Relaxed crystal structures

Na2HgSiTe4 (I-42m), relaxed in r2SCAN+rVV10:
{"group": "I-42m", "cell": {"a": 8.121, "c": 7.091}, "sites": [["Na", "4c", 0, 0.5, 0], ["Hg", "2a", 0, 0, 0], ["Si", "2b", 0, 0, 0.5], ["Te", "8i", 0.1774, 0.1774, 0.2862]]}

Ag2CdSiTe2Se2 (C2), relaxed in r2SCAN+rVV10:
{"group": "C2", "cell": {"a": 8.781, "b": 11.619, "c": 6.283, "beta": 135.41}, "sites": [["Ag", "2a", 0, 0.985, 0], ["Ag", "2b", 0, 0.2599, 0.5], ["Cd", "2a", 0, 0.4959, 0], ["Si", "2b", 0, 0.7603, 0.5], ["Te", "4c", 0.2403, 0.6357, 0.9663], ["Se", "4c", 0.2793, 0.3676, 0.4973]]}

Ag2CdSiTe2Se2 (P1), relaxed in r2SCAN+rVV10:
{"group": "P1", "cell": {"a": 6.298, "b": 6.339, "c": 7.288, "alpha": 62.83, "beta": 118.1, "gamma": 92.82}, "sites": [["Ag", "1a", 0.985, 0.015, 0.97], ["Ag", "1a", 0.5663, 0.8414, 0.4408], ["Cd", "1a", 0.4335, 0.4885, 0.9435], ["Si", "1a", 0.1827, 0.2394, 0.4936], ["Te", "1a", 0.3041, 0.58, 0.2305], ["Te", "1a", 0.8395, 0.1018, 0.2406], ["Se", "1a", 0.5241, 0.927, 0.741], ["Se", "1a", 0.0472, 0.3873, 0.6586]]}
